Relaxed structures from a DFT study of TaCl5 adsorbed on a free sheet of graphene

They can include metastable forms and reference structures, such as a clean host or a free molecule. Learned potentials proposed many of the starting structures, and made any amorphous part.

A slab (C50Cl5Ta), relaxed in r2SCAN+rVV10 with the first atom held:
56
Lattice="12.2736 0 0 -6.1368 10.6293 0 0 0 21" pbc="T T F"
C 0 0 5.001
C 2.455 0 5.007
C 4.909 0.001 5.017
C 7.364 0 5.018
C 9.819 0 5.009
C 0 1.417 5.008
C 2.455 1.417 5.015
C 4.909 1.418 5.018
C 7.364 1.418 5.013
C 9.819 1.418 5.006
C -1.227 2.126 5.005
C 1.227 2.126 5.013
C 3.682 2.126 5.019
C 6.137 2.126 5.014
C 8.591 2.126 5.003
C -1.227 3.543 5.001
C 1.227 3.543 5.017
C 3.682 3.544 5.019
C 6.137 3.543 5.009
C 8.592 3.543 4.992
C -2.455 4.252 4.991
C 0 4.252 5.01
C 2.455 4.252 5.02
C 4.909 4.252 5.013
C 7.364 4.251 5.002
C -2.453 5.669 4.999
C 0 5.669 5.012
C 2.455 5.669 5.018
C 4.909 5.669 5.007
C 7.363 5.669 5.006
C -3.681 6.378 5.005
C -1.227 6.378 5.005
C 1.227 6.378 5.018
C 3.682 6.378 5.012
C 6.136 6.379 4.998
C -3.682 7.797 4.995
C -1.227 7.795 5.008
C 1.227 7.795 5.019
C 3.682 7.795 5.009
C 6.137 7.795 4.986
C -4.909 8.504 4.984
C -2.455 8.504 5.002
C 0 8.504 5.017
C 2.455 8.504 5.016
C 4.909 8.504 4.997
C -4.909 9.921 4.995
C -2.455 9.921 5.009
C 0 9.921 5.019
C 2.455 9.921 5.015
C 4.909 9.921 5.002
Cl 9.123 4.148 8.294
Cl 6.901 8.011 8.27
Cl 6.056 4.955 8.378
Cl -2.304 7.207 8.366
Ta 8.013 6.084 8.861
Cl 8.01 6.102 11.092

A slab (C50Cl5Ta), relaxed in r2SCAN+rVV10 with the first atom held:
56
Lattice="12.2736 0 0 -6.1368 10.6293 0 0 0 21" pbc="T T F"
C 0 0 5.001
C 2.455 0 5.012
C 4.909 0 5.009
C 7.364 0 4.992
C 9.819 0 4.98
C 0 1.417 5.001
C 2.455 1.417 5.01
C 4.91 1.417 5.002
C 7.364 1.417 4.99
C 9.82 1.417 4.984
C -1.227 2.126 4.992
C 1.227 2.126 5.008
C 3.682 2.126 5.005
C 6.136 2.126 4.988
C 8.592 2.126 4.985
C -1.227 3.543 4.995
C 1.227 3.543 5.008
C 3.682 3.543 5.001
C 6.137 3.543 4.975
C 8.592 3.544 4.979
C -2.454 4.252 4.988
C 0 4.252 5.005
C 2.455 4.252 5.006
C 4.91 4.252 4.988
C 7.364 4.252 4.972
C -2.455 5.669 4.997
C 0 5.669 5.008
C 2.455 5.669 5.004
C 4.91 5.669 4.993
C 7.364 5.669 4.984
C -3.682 6.377 4.995
C -1.227 6.378 5.006
C 1.227 6.378 5.007
C 3.682 6.378 4.999
C 6.137 6.378 4.992
C -3.682 7.795 5.005
C -1.227 7.795 5.01
C 1.227 7.795 5.004
C 3.682 7.795 4.996
C 6.137 7.795 4.998
C -4.909 8.503 5.004
C -2.455 8.503 5.011
C 0 8.503 5.007
C 2.455 8.504 4.994
C 4.909 8.504 4.995
C -4.909 9.921 5.007
C -2.455 9.921 5.013
C 0 9.921 5.004
C 2.455 9.921 4.983
C 4.909 9.921 4.991
Cl 9.013 0.099 8.242
Cl 6.927 3.614 8.236
Cl 10.109 3.122 8.448
Ta 8.215 2.003 9.199
Cl 6.276 0.851 9.744
Cl 8.757 2.325 11.362

A slab (C50Cl5Ta), relaxed in r2SCAN+rVV10 with the first atom held:
56
Lattice="12.2736 0 0 -6.1368 10.6293 0 0 0 21" pbc="T T F"
C 0 0 5.001
C 2.455 0 5.013
C 4.909 0 5.03
C 7.364 0 5.027
C 9.819 0 5.01
C 0 1.417 4.986
C 2.455 1.417 5.005
C 4.909 1.417 5.029
C 7.364 1.417 5.026
C 9.819 1.417 5.002
C -1.227 2.125 4.987
C 1.228 2.126 4.987
C 3.682 2.126 5.019
C 6.137 2.126 5.03
C 8.592 2.126 5.012
C -1.227 3.543 4.985
C 1.228 3.542 4.99
C 3.682 3.543 5.019
C 6.137 3.543 5.029
C 8.592 3.543 5.01
C -2.455 4.252 4.998
C 0 4.251 4.987
C 2.455 4.251 5.007
C 4.909 4.251 5.028
C 7.364 4.252 5.024
C -2.455 5.668 5.012
C 0 5.669 4.998
C 2.455 5.669 5.011
C 4.91 5.669 5.027
C 7.364 5.669 5.027
C -3.682 6.377 5.024
C -1.227 6.377 5.012
C 1.227 6.377 5.006
C 3.682 6.377 5.022
C 6.137 6.377 5.028
C -3.682 7.795 5.024
C -1.227 7.795 5.024
C 1.227 7.794 5.019
C 3.682 7.795 5.021
C 6.137 7.795 5.022
C -4.909 8.503 5.02
C -2.455 8.503 5.026
C 0 8.503 5.026
C 2.455 8.503 5.021
C 4.909 8.503 5.018
C -4.909 9.921 5.011
C -2.455 9.92 5.025
C 0 9.92 5.031
C 2.455 9.92 5.021
C 4.91 9.921 5.009
Cl 9.892 3.179 8.286
Cl 1.092 5.246 8.282
Cl 0.643 2.051 8.414
Ta -0.463 3.908 9.265
Cl -1.591 5.804 9.984
Cl -0.069 3.252 11.389
